Relaxed structures from a DFT study of an adlayer of Al(CH3) on Al-terminated γ-TiAl(110)

They can include metastable forms and reference structures, such as a clean host or a free molecule. Learned potentials proposed many of the starting structures, and made any amorphous part.

A slab (Al49CH3Ti36), relaxed in rev-vdW-DF2 with the first 48 atoms held:
89
Lattice="12.1905 0 0 -4.0635 11.2331 0 0 0 27.5" pbc="T T F"
Al 0 1.404 6
Al 4.064 1.404 6
Al 8.127 1.404 6
Al 0 4.212 6
Al 4.064 4.212 6
Al 8.127 4.212 6
Al 0 7.021 6
Al 4.064 7.021 6
Al 8.127 7.021 6
Al 0 9.829 6
Al 4.064 9.829 6
Al 8.127 9.829 6
Ti 2.032 0 7.404
Ti 6.095 0 7.404
Ti 10.159 0 7.404
Ti 2.032 2.808 7.404
Ti 6.095 2.808 7.404
Ti 10.159 2.808 7.404
Ti -2.032 5.617 7.404
Ti 2.032 5.617 7.404
Ti 6.095 5.617 7.404
Ti -2.032 8.425 7.404
Ti 2.032 8.425 7.404
Ti 6.095 8.425 7.404
Al 0 1.404 8.808
Al 4.064 1.404 8.808
Al 8.127 1.404 8.808
Al 0 4.212 8.808
Al 4.064 4.212 8.808
Al 8.127 4.212 8.808
Al 0 7.021 8.808
Al 4.064 7.021 8.808
Al 8.127 7.021 8.808
Al 0 9.829 8.808
Al 4.064 9.829 8.808
Al 8.127 9.829 8.808
Ti 2.032 0 10.212
Ti 6.095 0 10.212
Ti 10.159 0 10.212
Ti 2.032 2.808 10.212
Ti 6.095 2.808 10.212
Ti 10.159 2.808 10.212
Ti -2.032 5.617 10.212
Ti 2.032 5.617 10.212
Ti 6.095 5.617 10.212
Ti -2.032 8.425 10.212
Ti 2.032 8.425 10.212
Ti 6.095 8.425 10.212
Al -0.002 1.389 11.612
Al 4.058 1.405 11.638
Al 8.136 1.406 11.637
Al 0.002 4.228 11.612
Al 4.055 4.21 11.637
Al 8.133 4.212 11.638
Al 0.006 7.04 11.63
Al 4.063 7.016 11.643
Al 8.121 7.006 11.642
Al 0.006 9.844 11.642
Al 4.064 9.833 11.643
Al 8.122 9.81 11.63
Ti 1.954 2.806 13.014
Ti 6.097 2.808 12.997
Ti 10.235 2.81 13.014
Ti -1.99 5.626 13.039
Ti 2.002 5.63 13.036
Ti -2.031 8.425 13.046
Ti -2.074 11.224 13.039
Ti 6.125 11.219 13.036
Ti 6.108 0.042 13.093
Ti 6.083 5.575 13.093
Ti 6.09 8.393 13.056
Ti 2.038 8.456 13.056
Al 3.946 1.414 14.35
Al -0.005 1.39 14.362
Al 8.251 1.417 14.353
Al 0.004 4.227 14.362
Al 3.94 4.198 14.353
Al 8.246 4.204 14.351
Al 0.007 7.046 14.366
Al 4.04 7.009 14.376
Al 8.143 6.997 14.367
Al 4.088 9.839 14.376
Al 8.12 9.803 14.366
Al -0.016 9.853 14.368
Al 6.097 2.808 15.576
C 6.092 2.817 17.549
H 5.451 2.013 17.942
H 5.704 3.775 17.929
H 7.105 2.675 17.954

A slab (Al54C6H18Ti36), relaxed in rev-vdW-DF2 with the first 48 atoms held:
114
Lattice="12.1905 0 0 -4.0635 11.2331 0 0 0 27.5" pbc="T T F"
Al 0 1.404 6
Al 4.064 1.404 6
Al 8.127 1.404 6
Al 0 4.212 6
Al 4.064 4.212 6
Al 8.127 4.212 6
Al 0 7.021 6
Al 4.064 7.021 6
Al 8.127 7.021 6
Al 0 9.829 6
Al 4.064 9.829 6
Al 8.127 9.829 6
Ti 2.032 0 7.404
Ti 6.095 0 7.404
Ti 10.159 0 7.404
Ti 2.032 2.808 7.404
Ti 6.095 2.808 7.404
Ti 10.159 2.808 7.404
Ti -2.032 5.617 7.404
Ti 2.032 5.617 7.404
Ti 6.095 5.617 7.404
Ti -2.032 8.425 7.404
Ti 2.032 8.425 7.404
Ti 6.095 8.425 7.404
Al 0 1.404 8.808
Al 4.064 1.404 8.808
Al 8.127 1.404 8.808
Al 0 4.212 8.808
Al 4.064 4.212 8.808
Al 8.127 4.212 8.808
Al 0 7.021 8.808
Al 4.064 7.021 8.808
Al 8.127 7.021 8.808
Al 0 9.829 8.808
Al 4.064 9.829 8.808
Al 8.127 9.829 8.808
Ti 2.032 0 10.212
Ti 6.095 0 10.212
Ti 10.159 0 10.212
Ti 2.032 2.808 10.212
Ti 6.095 2.808 10.212
Ti 10.159 2.808 10.212
Ti -2.032 5.617 10.212
Ti 2.032 5.617 10.212
Ti 6.095 5.617 10.212
Ti -2.032 8.425 10.212
Ti 2.032 8.425 10.212
Ti 6.095 8.425 10.212
Al 0 1.404 11.616
Al 4.063 1.405 11.616
Al 8.127 1.405 11.616
Al 0 4.212 11.616
Al 4.064 4.211 11.616
Al 8.127 4.211 11.616
Al 0 7.022 11.616
Al 4.064 7.021 11.616
Al 8.127 7.021 11.616
Al 0 9.828 11.616
Al 4.063 9.829 11.616
Al 8.127 9.828 11.616
Ti 6.095 0.001 12.993
Ti 10.159 0 12.993
Ti -2.032 5.617 12.993
Ti 2.032 5.617 12.993
Ti 6.095 5.615 12.993
Ti -2.032 11.232 12.993
Ti 2.03 2.808 13.054
Ti 6.095 2.808 13.06
Ti 10.161 2.808 13.055
Ti -2.032 8.425 13.06
Ti 2.034 8.424 13.055
Ti 6.093 8.425 13.055
Al 0.001 1.409 14.312
Al 4.059 1.409 14.311
Al 8.129 1.411 14.31
Al -0.002 4.208 14.311
Al 4.06 4.205 14.31
Al 8.13 4.207 14.31
Al 0.002 7.027 14.31
Al 4.065 7.025 14.312
Al 8.123 7.026 14.311
Al 0.003 9.823 14.31
Al 4.062 9.824 14.312
Al 8.123 9.822 14.31
Al 6.092 0.013 15.599
Al 10.155 0.001 15.599
Al -2.035 5.628 15.599
Al 2.028 5.617 15.599
Al 6.091 5.601 15.599
Al -2.036 11.218 15.599
C 6.111 0.022 17.576
C -2.016 5.635 17.576
C 2.047 5.614 17.577
C 6.11 5.595 17.576
C -2.017 11.213 17.576
C 6.111 11.232 17.577
H 9.157 0.039 17.992
H 5.093 0.052 17.991
H 2.506 0.904 17.96
H 6.658 0.901 17.953
H 10.735 0.866 17.96
H -1.512 4.735 17.962
H 2.535 4.703 17.956
H 6.689 4.738 17.956
H 5.094 5.529 17.991
H 1.03 5.653 17.992
H 9.156 5.659 17.991
H -1.473 6.516 17.954
H 2.606 6.482 17.96
H 6.576 6.515 17.961
H 6.598 10.32 17.957
H -1.432 10.361 17.956
H 2.547 10.354 17.964
H -3.033 11.14 17.991

A slab (Al54C6H18Ti36), relaxed in rev-vdW-DF2 with the first 48 atoms held:
114
Lattice="12.1905 0 0 -4.0635 11.2331 0 0 0 27.5" pbc="T T F"
Al 0 1.404 6
Al 4.064 1.404 6
Al 8.127 1.404 6
Al 0 4.212 6
Al 4.064 4.212 6
Al 8.127 4.212 6
Al 0 7.021 6
Al 4.064 7.021 6
Al 8.127 7.021 6
Al 0 9.829 6
Al 4.064 9.829 6
Al 8.127 9.829 6
Ti 2.032 0 7.404
Ti 6.095 0 7.404
Ti 10.159 0 7.404
Ti 2.032 2.808 7.404
Ti 6.095 2.808 7.404
Ti 10.159 2.808 7.404
Ti -2.032 5.617 7.404
Ti 2.032 5.617 7.404
Ti 6.095 5.617 7.404
Ti -2.032 8.425 7.404
Ti 2.032 8.425 7.404
Ti 6.095 8.425 7.404
Al 0 1.404 8.808
Al 4.064 1.404 8.808
Al 8.127 1.404 8.808
Al 0 4.212 8.808
Al 4.064 4.212 8.808
Al 8.127 4.212 8.808
Al 0 7.021 8.808
Al 4.064 7.021 8.808
Al 8.127 7.021 8.808
Al 0 9.829 8.808
Al 4.064 9.829 8.808
Al 8.127 9.829 8.808
Ti 2.032 0 10.212
Ti 6.095 0 10.212
Ti 10.159 0 10.212
Ti 2.032 2.808 10.212
Ti 6.095 2.808 10.212
Ti 10.159 2.808 10.212
Ti -2.032 5.617 10.212
Ti 2.032 5.617 10.212
Ti 6.095 5.617 10.212
Ti -2.032 8.425 10.212
Ti 2.032 8.425 10.212
Ti 6.095 8.425 10.212
Al 0 1.403 11.616
Al 4.064 1.404 11.616
Al 8.127 1.404 11.616
Al 0 4.213 11.616
Al 4.063 4.213 11.616
Al 8.127 4.213 11.616
Al 0 7.02 11.616
Al 4.064 7.02 11.616
Al 8.127 7.02 11.616
Al 0 9.83 11.616
Al 4.064 9.83 11.616
Al 8.127 9.83 11.616
Ti 2.032 2.808 12.993
Ti 6.095 2.809 12.993
Ti 10.159 2.808 12.993
Ti -2.032 8.425 12.993
Ti 2.032 8.425 12.993
Ti 6.095 8.425 12.993
Ti 2.032 0 13.057
Ti 6.096 0 13.056
Ti 10.159 0.001 13.056
Ti -2.031 5.617 13.056
Ti 2.031 5.617 13.057
Ti 6.096 5.617 13.057
Al 0 1.399 14.311
Al 4.064 1.399 14.311
Al 8.127 1.399 14.31
Al 0.001 4.218 14.311
Al 4.064 4.218 14.31
Al 8.128 4.218 14.311
Al 0 7.016 14.311
Al 4.064 7.015 14.31
Al 8.129 7.015 14.311
Al 0.001 9.835 14.31
Al 4.065 9.835 14.311
Al 8.127 9.835 14.31
Al 2.035 2.808 15.599
Al 6.099 2.81 15.599
Al 10.162 2.808 15.599
Al -2.028 8.428 15.599
Al 2.035 8.425 15.599
Al 6.099 8.421 15.599
C 2.017 2.808 17.576
C 6.08 2.809 17.576
C 10.144 2.806 17.576
C -2.046 8.427 17.576
C 2.018 8.426 17.576
C 6.081 8.416 17.576
H 1.506 1.91 17.958
H 5.548 1.923 17.957
H 9.619 1.916 17.957
H 3.035 2.822 17.991
H 7.098 2.799 17.992
H 11.162 2.805 17.992
H 1.481 3.69 17.959
H 5.565 3.703 17.959
H 9.62 3.696 17.959
H -2.526 7.512 17.957
H 5.546 7.531 17.956
H 1.463 7.555 17.959
H 3.035 8.391 17.991
H 7.099 8.402 17.991
H -1.029 8.476 17.991
H -2.612 9.291 17.96
H 1.526 9.334 17.958
H 5.569 9.312 17.962

A slab (Al54C6H18Ti36), relaxed in rev-vdW-DF2 with the first 48 atoms held:
114
Lattice="12.1905 0 0 -4.0635 11.2331 0 0 0 27.5" pbc="T T F"
Al 0 1.404 6
Al 4.064 1.404 6
Al 8.127 1.404 6
Al 0 4.212 6
Al 4.064 4.212 6
Al 8.127 4.212 6
Al 0 7.021 6
Al 4.064 7.021 6
Al 8.127 7.021 6
Al 0 9.829 6
Al 4.064 9.829 6
Al 8.127 9.829 6
Ti 2.032 0 7.404
Ti 6.095 0 7.404
Ti 10.159 0 7.404
Ti 2.032 2.808 7.404
Ti 6.095 2.808 7.404
Ti 10.159 2.808 7.404
Ti -2.032 5.617 7.404
Ti 2.032 5.617 7.404
Ti 6.095 5.617 7.404
Ti -2.032 8.425 7.404
Ti 2.032 8.425 7.404
Ti 6.095 8.425 7.404
Al 0 1.404 8.808
Al 4.064 1.404 8.808
Al 8.127 1.404 8.808
Al 0 4.212 8.808
Al 4.064 4.212 8.808
Al 8.127 4.212 8.808
Al 0 7.021 8.808
Al 4.064 7.021 8.808
Al 8.127 7.021 8.808
Al 0 9.829 8.808
Al 4.064 9.829 8.808
Al 8.127 9.829 8.808
Ti 2.032 0 10.212
Ti 6.095 0 10.212
Ti 10.159 0 10.212
Ti 2.032 2.808 10.212
Ti 6.095 2.808 10.212
Ti 10.159 2.808 10.212
Ti -2.032 5.617 10.212
Ti 2.032 5.617 10.212
Ti 6.095 5.617 10.212
Ti -2.032 8.425 10.212
Ti 2.032 8.425 10.212
Ti 6.095 8.425 10.212
Al 0 1.403 11.616
Al 4.064 1.403 11.616
Al 8.127 1.403 11.616
Al 0 4.213 11.616
Al 4.063 4.213 11.616
Al 8.127 4.213 11.616
Al 0 7.02 11.616
Al 4.064 7.02 11.616
Al 8.127 7.02 11.616
Al 0 9.829 11.616
Al 4.063 9.83 11.616
Al 8.127 9.83 11.616
Ti 2.032 2.808 12.993
Ti 6.095 2.808 12.993
Ti 10.159 2.808 12.993
Ti -2.032 8.424 12.993
Ti 2.032 8.425 12.993
Ti 6.095 8.425 12.993
Ti 2.032 0 13.056
Ti 6.095 0 13.057
Ti 10.159 0 13.057
Ti -2.032 5.617 13.057
Ti 2.033 5.617 13.057
Ti 6.095 5.616 13.056
Al 0.001 1.399 14.311
Al 4.063 1.398 14.311
Al 8.128 1.398 14.31
Al 0.001 4.218 14.31
Al 4.065 4.218 14.311
Al 8.127 4.218 14.311
Al 0.001 7.014 14.31
Al 4.065 7.015 14.311
Al 8.126 7.015 14.311
Al 0 9.834 14.311
Al 4.064 9.835 14.31
Al 8.129 9.835 14.311
Al 2.035 2.81 15.599
Al 6.099 2.805 15.599
Al 10.162 2.809 15.599
Al -2.028 8.42 15.599
Al 2.035 8.425 15.599
Al 6.099 8.429 15.599
C 2.016 2.809 17.576
C 6.08 2.802 17.576
C 10.143 2.81 17.576
C -2.047 8.416 17.576
C 2.017 8.424 17.576
C 6.08 8.432 17.577
H 1.494 1.917 17.958
H 5.561 1.908 17.957
H 9.615 1.922 17.958
H 3.035 2.81 17.992
H 7.098 2.806 17.992
H 11.161 2.805 17.992
H 1.491 3.698 17.959
H 5.552 3.689 17.96
H 9.623 3.702 17.958
H -2.572 7.525 17.956
H 1.494 7.532 17.957
H 5.557 7.541 17.959
H -1.029 8.414 17.992
H 3.035 8.425 17.992
H 7.098 8.433 17.992
H -2.57 9.306 17.961
H 1.491 9.313 17.959
H 5.555 9.322 17.957

A slab (Al54C6H18Ti36), relaxed in rev-vdW-DF2 with the first 48 atoms held:
114
Lattice="12.1905 0 0 -4.0635 11.2331 0 0 0 27.5" pbc="T T F"
Al 0 1.404 6
Al 4.064 1.404 6
Al 8.127 1.404 6
Al 0 4.212 6
Al 4.064 4.212 6
Al 8.127 4.212 6
Al 0 7.021 6
Al 4.064 7.021 6
Al 8.127 7.021 6
Al 0 9.829 6
Al 4.064 9.829 6
Al 8.127 9.829 6
Ti 2.032 0 7.404
Ti 6.095 0 7.404
Ti 10.159 0 7.404
Ti 2.032 2.808 7.404
Ti 6.095 2.808 7.404
Ti 10.159 2.808 7.404
Ti -2.032 5.617 7.404
Ti 2.032 5.617 7.404
Ti 6.095 5.617 7.404
Ti -2.032 8.425 7.404
Ti 2.032 8.425 7.404
Ti 6.095 8.425 7.404
Al 0 1.404 8.808
Al 4.064 1.404 8.808
Al 8.127 1.404 8.808
Al 0 4.212 8.808
Al 4.064 4.212 8.808
Al 8.127 4.212 8.808
Al 0 7.021 8.808
Al 4.064 7.021 8.808
Al 8.127 7.021 8.808
Al 0 9.829 8.808
Al 4.064 9.829 8.808
Al 8.127 9.829 8.808
Ti 2.032 0 10.212
Ti 6.095 0 10.212
Ti 10.159 0 10.212
Ti 2.032 2.808 10.212
Ti 6.095 2.808 10.212
Ti 10.159 2.808 10.212
Ti -2.032 5.617 10.212
Ti 2.032 5.617 10.212
Ti 6.095 5.617 10.212
Ti -2.032 8.425 10.212
Ti 2.032 8.425 10.212
Ti 6.095 8.425 10.212
Al 0 1.405 11.616
Al 4.063 1.405 11.616
Al 8.127 1.405 11.616
Al 0 4.212 11.616
Al 4.064 4.212 11.616
Al 8.127 4.212 11.616
Al 0 7.021 11.616
Al 4.064 7.021 11.616
Al 8.127 7.021 11.616
Al 0 9.828 11.616
Al 4.064 9.828 11.616
Al 8.127 9.828 11.616
Ti 2.032 0 12.993
Ti 6.095 0 12.993
Ti 10.159 0 12.993
Ti -2.032 5.617 12.993
Ti 2.032 5.617 12.993
Ti 6.095 5.617 12.993
Ti 2.031 2.808 13.056
Ti 6.095 2.808 13.057
Ti 10.159 2.809 13.056
Ti -2.031 8.425 13.057
Ti 2.032 8.425 13.056
Ti 6.095 8.425 13.057
Al 0.001 1.41 14.311
Al 4.063 1.41 14.31
Al 8.129 1.41 14.31
Al 0.001 4.207 14.311
Al 4.064 4.207 14.311
Al 8.128 4.207 14.31
Al 0.001 7.027 14.311
Al 4.064 7.027 14.311
Al 8.128 7.027 14.311
Al 0.001 9.824 14.311
Al 4.063 9.824 14.311
Al 8.128 9.823 14.31
Al 2.035 -0.001 15.599
Al 6.099 0.005 15.599
Al -2.028 5.617 15.599
Al 2.035 5.617 15.599
Al 6.099 5.617 15.599
Al 6.099 11.231 15.599
C 6.08 0.01 17.577
C 2.017 5.616 17.577
C 6.081 5.617 17.576
C 10.144 5.615 17.576
C -2.047 11.231 17.576
C 6.08 11.231 17.576
H 3.035 0.01 17.992
H 7.098 0.014 17.992
H 1.482 0.882 17.959
H 5.554 0.9 17.956
H 9.634 0.896 17.959
H 1.506 4.718 17.958
H 5.547 4.733 17.959
H 9.62 4.724 17.957
H -1.028 5.614 17.992
H 3.035 5.63 17.991
H 7.099 5.606 17.991
H 1.481 6.499 17.959
H 5.567 6.513 17.958
H 9.62 6.505 17.96
H -2.56 10.334 17.958
H 5.542 10.349 17.958
H 1.495 10.353 17.961
H 7.098 11.214 17.992

A slab (Al56C8H24Ti36), relaxed in rev-vdW-DF2 with the first 48 atoms held:
124
Lattice="12.1905 0 0 -4.0635 11.2331 0 0 0 27.5" pbc="T T F"
Al 0 1.404 6
Al 4.064 1.404 6
Al 8.127 1.404 6
Al 0 4.212 6
Al 4.064 4.212 6
Al 8.127 4.212 6
Al 0 7.021 6
Al 4.064 7.021 6
Al 8.127 7.021 6
Al 0 9.829 6
Al 4.064 9.829 6
Al 8.127 9.829 6
Ti 2.032 0 7.404
Ti 6.095 0 7.404
Ti 10.159 0 7.404
Ti 2.032 2.808 7.404
Ti 6.095 2.808 7.404
Ti 10.159 2.808 7.404
Ti -2.032 5.617 7.404
Ti 2.032 5.617 7.404
Ti 6.095 5.617 7.404
Ti -2.032 8.425 7.404
Ti 2.032 8.425 7.404
Ti 6.095 8.425 7.404
Al 0 1.404 8.808
Al 4.064 1.404 8.808
Al 8.127 1.404 8.808
Al 0 4.212 8.808
Al 4.064 4.212 8.808
Al 8.127 4.212 8.808
Al 0 7.021 8.808
Al 4.064 7.021 8.808
Al 8.127 7.021 8.808
Al 0 9.829 8.808
Al 4.064 9.829 8.808
Al 8.127 9.829 8.808
Ti 2.032 0 10.212
Ti 6.095 0 10.212
Ti 10.159 0 10.212
Ti 2.032 2.808 10.212
Ti 6.095 2.808 10.212
Ti 10.159 2.808 10.212
Ti -2.032 5.617 10.212
Ti 2.032 5.617 10.212
Ti 6.095 5.617 10.212
Ti -2.032 8.425 10.212
Ti 2.032 8.425 10.212
Ti 6.095 8.425 10.212
Al -0.008 1.413 11.599
Al 4.069 1.389 11.601
Al 8.128 1.396 11.613
Al -0.006 4.227 11.601
Al 4.073 4.205 11.599
Al 8.126 4.221 11.614
Al 0.003 7.018 11.618
Al 4.065 7.023 11.602
Al 8.125 7.009 11.599
Al -0.003 9.832 11.615
Al 4.066 9.84 11.598
Al 8.125 9.828 11.601
Ti 2.023 0.017 12.987
Ti 10.164 0.001 12.998
Ti 6.102 2.743 13.023
Ti 2.033 2.809 13.028
Ti 10.151 2.873 13.025
Ti 2.041 5.598 12.989
Ti 6.09 5.618 13
Ti -2.049 8.387 12.988
Ti 6.096 8.425 13.035
Ti 2.049 8.464 12.986
Ti -2.025 5.637 13.214
Ti 2.026 11.213 13.209
Al -0.054 1.416 14.278
Al 8.264 1.436 14.29
Al 3.986 1.456 14.269
Al 0.075 4.157 14.267
Al 4.126 4.198 14.28
Al 7.985 4.182 14.291
Al 0.191 7.033 14.31
Al 3.992 7.035 14.301
Al 8.052 7.03 14.269
Al -0.183 9.815 14.301
Al 4.14 9.824 14.267
Al 8.191 9.816 14.298
Al 1.984 0.271 15.604
Al 2.08 5.304 15.604
Al 6.041 5.828 15.61
Al -1.98 7.51 15.595
Al 1.985 9.325 15.591
Al 6.151 11.039 15.608
Al 6.117 1.089 15.691
Al 10.135 4.513 15.692
C 2.034 0.373 17.578
C 6.14 1.62 17.6
C 10.114 3.966 17.596
C 2.025 5.177 17.578
C 6.101 5.906 17.584
C -2.01 7.808 17.56
C 2.022 9.08 17.563
C 6.085 10.963 17.582
H 6.439 2.676 17.695
H 9.98 2.875 17.672
H 1.694 8.066 17.835
H -1.336 8.635 17.835
H 1.813 1.403 17.902
H 2.108 4.12 17.88
H 5.697 6.87 17.935
H 9.166 8.066 17.904
H 6.265 9.93 17.922
H 9.167 0.048 17.967
H 3.024 0.097 17.972
H 10.918 0.374 18.035
H 5.494 5.104 18.033
H 1.079 5.571 17.982
H 2.855 5.729 18.044
H 7.13 5.811 17.963
H 3.038 9.229 17.961
H -2.777 10.938 18.033
H 5.147 1.504 18.062
H -1.134 4.228 18.102
H 9.288 4.446 18.144
H -1.686 6.912 18.11
H 1.354 9.796 18.066
H 6.855 1.012 18.176

A slab (Al56C8H24Ti36), relaxed in rev-vdW-DF2 with the first 48 atoms held:
124
Lattice="12.1905 0 0 -4.0635 11.2331 0 0 0 27.5" pbc="T T F"
Al 0 1.404 6
Al 4.064 1.404 6
Al 8.127 1.404 6
Al 0 4.212 6
Al 4.064 4.212 6
Al 8.127 4.212 6
Al 0 7.021 6
Al 4.064 7.021 6
Al 8.127 7.021 6
Al 0 9.829 6
Al 4.064 9.829 6
Al 8.127 9.829 6
Ti 2.032 0 7.404
Ti 6.095 0 7.404
Ti 10.159 0 7.404
Ti 2.032 2.808 7.404
Ti 6.095 2.808 7.404
Ti 10.159 2.808 7.404
Ti -2.032 5.617 7.404
Ti 2.032 5.617 7.404
Ti 6.095 5.617 7.404
Ti -2.032 8.425 7.404
Ti 2.032 8.425 7.404
Ti 6.095 8.425 7.404
Al 0 1.404 8.808
Al 4.064 1.404 8.808
Al 8.127 1.404 8.808
Al 0 4.212 8.808
Al 4.064 4.212 8.808
Al 8.127 4.212 8.808
Al 0 7.021 8.808
Al 4.064 7.021 8.808
Al 8.127 7.021 8.808
Al 0 9.829 8.808
Al 4.064 9.829 8.808
Al 8.127 9.829 8.808
Ti 2.032 0 10.212
Ti 6.095 0 10.212
Ti 10.159 0 10.212
Ti 2.032 2.808 10.212
Ti 6.095 2.808 10.212
Ti 10.159 2.808 10.212
Ti -2.032 5.617 10.212
Ti 2.032 5.617 10.212
Ti 6.095 5.617 10.212
Ti -2.032 8.425 10.212
Ti 2.032 8.425 10.212
Ti 6.095 8.425 10.212
Al 0.005 1.402 11.595
Al 4.066 1.403 11.617
Al 8.121 1.424 11.601
Al -0.004 4.214 11.595
Al 4.07 4.193 11.602
Al 8.124 4.214 11.618
Al -0.006 7.04 11.601
Al 4.068 7.019 11.595
Al 8.129 7.019 11.616
Al -0.003 9.83 11.618
Al 4.059 9.831 11.596
Al 8.134 9.81 11.602
Ti 10.159 0 12.976
Ti 6.119 0.051 13.037
Ti 2.027 2.799 12.991
Ti 10.164 2.818 12.991
Ti 2.032 5.617 12.976
Ti 6.071 5.564 13.042
Ti -2.008 5.667 13.037
Ti 2.037 8.434 12.991
Ti 6.09 8.415 12.991
Ti -2.055 11.181 13.043
Ti 6.095 2.807 13.244
Ti -2.031 8.424 13.244
Al -0.001 1.395 14.282
Al 3.921 1.37 14.28
Al 8.255 1.372 14.272
Al 0 4.222 14.283
Al 3.935 4.245 14.273
Al 8.272 4.251 14.284
Al 0.128 6.989 14.272
Al 4.062 7.012 14.282
Al 7.984 6.987 14.28
Al 4.063 9.839 14.284
Al 0.145 9.868 14.284
Al 7.999 9.862 14.273
Al 10.209 2.748 15.611
Al 1.98 2.862 15.61
Al -2.041 6.933 15.65
Al 2.082 8.365 15.611
Al 6.044 8.479 15.61
Al 6.086 1.32 15.65
Al 6.105 4.258 15.655
Al -2.022 9.871 15.656
C 6.059 0.891 17.588
C 10.15 2.607 17.581
C 2.047 2.991 17.582
C 6.125 4.682 17.593
C -2.07 6.505 17.587
C 2.022 8.223 17.582
C 6.112 8.607 17.582
C -2.003 10.295 17.594
H 2.456 0.074 17.771
H 9.661 5.521 17.764
H 6.522 5.693 17.77
H 1.538 11.138 17.765
H 10.365 1.567 17.877
H 1.869 4.036 17.884
H 2.23 7.181 17.877
H 5.936 9.653 17.885
H 7.078 0.875 18.007
H 3.029 2.686 17.976
H 9.159 2.875 17.979
H 5.111 4.633 18.022
H -1.052 6.488 18.007
H 7.093 8.301 17.975
H 1.033 8.498 17.979
H -3.016 10.245 18.023
H 5.475 1.639 18.147
H 1.276 2.365 18.057
H 10.899 3.257 18.058
H 6.759 3.969 18.144
H 9.538 7.254 18.146
H 5.34 7.983 18.056
H 2.776 8.867 18.059
H -1.367 9.584 18.145

A slab (Al56C8H24Ti36), relaxed in rev-vdW-DF2 with the first 48 atoms held:
124
Lattice="12.1905 0 0 -4.0635 11.2331 0 0 0 27.5" pbc="T T F"
Al 0 1.404 6
Al 4.064 1.404 6
Al 8.127 1.404 6
Al 0 4.212 6
Al 4.064 4.212 6
Al 8.127 4.212 6
Al 0 7.021 6
Al 4.064 7.021 6
Al 8.127 7.021 6
Al 0 9.829 6
Al 4.064 9.829 6
Al 8.127 9.829 6
Ti 2.032 0 7.404
Ti 6.095 0 7.404
Ti 10.159 0 7.404
Ti 2.032 2.808 7.404
Ti 6.095 2.808 7.404
Ti 10.159 2.808 7.404
Ti -2.032 5.617 7.404
Ti 2.032 5.617 7.404
Ti 6.095 5.617 7.404
Ti -2.032 8.425 7.404
Ti 2.032 8.425 7.404
Ti 6.095 8.425 7.404
Al 0 1.404 8.808
Al 4.064 1.404 8.808
Al 8.127 1.404 8.808
Al 0 4.212 8.808
Al 4.064 4.212 8.808
Al 8.127 4.212 8.808
Al 0 7.021 8.808
Al 4.064 7.021 8.808
Al 8.127 7.021 8.808
Al 0 9.829 8.808
Al 4.064 9.829 8.808
Al 8.127 9.829 8.808
Ti 2.032 0 10.212
Ti 6.095 0 10.212
Ti 10.159 0 10.212
Ti 2.032 2.808 10.212
Ti 6.095 2.808 10.212
Ti 10.159 2.808 10.212
Ti -2.032 5.617 10.212
Ti 2.032 5.617 10.212
Ti 6.095 5.617 10.212
Ti -2.032 8.425 10.212
Ti 2.032 8.425 10.212
Ti 6.095 8.425 10.212
Al -0.009 1.412 11.599
Al 4.07 1.389 11.602
Al 8.128 1.396 11.614
Al -0.006 4.227 11.602
Al 4.072 4.205 11.599
Al 8.126 4.22 11.613
Al 0.003 7.018 11.616
Al 4.065 7.022 11.601
Al 8.125 7.009 11.598
Al -0.003 9.832 11.617
Al 4.065 9.841 11.599
Al 8.126 9.827 11.601
Ti 2.022 0.017 12.989
Ti 10.165 0 12.999
Ti 6.102 2.743 13.025
Ti 2.031 2.808 13.026
Ti 10.153 2.873 13.024
Ti 2.041 5.601 12.988
Ti 6.09 5.616 12.998
Ti -2.049 8.385 12.986
Ti 6.095 8.425 13.033
Ti 2.049 8.464 12.99
Ti -2.026 5.636 13.211
Ti 2.025 11.213 13.216
Al -0.057 1.417 14.28
Al 8.269 1.435 14.29
Al 3.985 1.458 14.269
Al 0.079 4.161 14.27
Al 4.119 4.2 14.28
Al 7.988 4.18 14.29
Al 0.183 7.035 14.301
Al 4 7.035 14.298
Al 8.049 7.027 14.267
Al -0.189 9.813 14.305
Al 4.142 9.82 14.268
Al 8.195 9.814 14.299
Al 1.984 0.288 15.605
Al 2.08 5.344 15.604
Al 6.042 5.812 15.609
Al -1.985 7.509 15.592
Al 1.983 9.361 15.596
Al 6.149 11.03 15.61
Al 6.119 1.119 15.69
Al 10.136 4.515 15.69
C 2.038 0.406 17.579
C 6.144 1.661 17.596
C 10.11 3.98 17.597
C 2.033 5.236 17.578
C 6.104 5.901 17.583
C -2.008 7.774 17.561
C 2.007 9.075 17.562
C 6.088 10.949 17.584
H 6.338 2.743 17.678
H 9.869 2.908 17.685
H 1.463 8.156 17.827
H -1.549 8.738 17.828
H 1.912 1.457 17.888
H 2.199 4.193 17.895
H 5.827 6.914 17.919
H 3.039 8.981 17.936
H 6.427 9.958 17.929
H 3 0.049 17.979
H 10.81 0.473 18.036
H 5.398 5.19 18.039
H 1.061 5.562 17.979
H 7.111 5.679 17.968
H 2.817 5.859 18.035
H 9.152 7.768 17.951
H -2.83 11.049 18.042
H 5.068 11.11 17.965
H 5.182 1.45 18.088
H -1.105 4.15 18.078
H -1.448 6.98 18.078
H 1.531 9.913 18.095
H 6.935 1.134 18.152
H 9.35 4.543 18.161
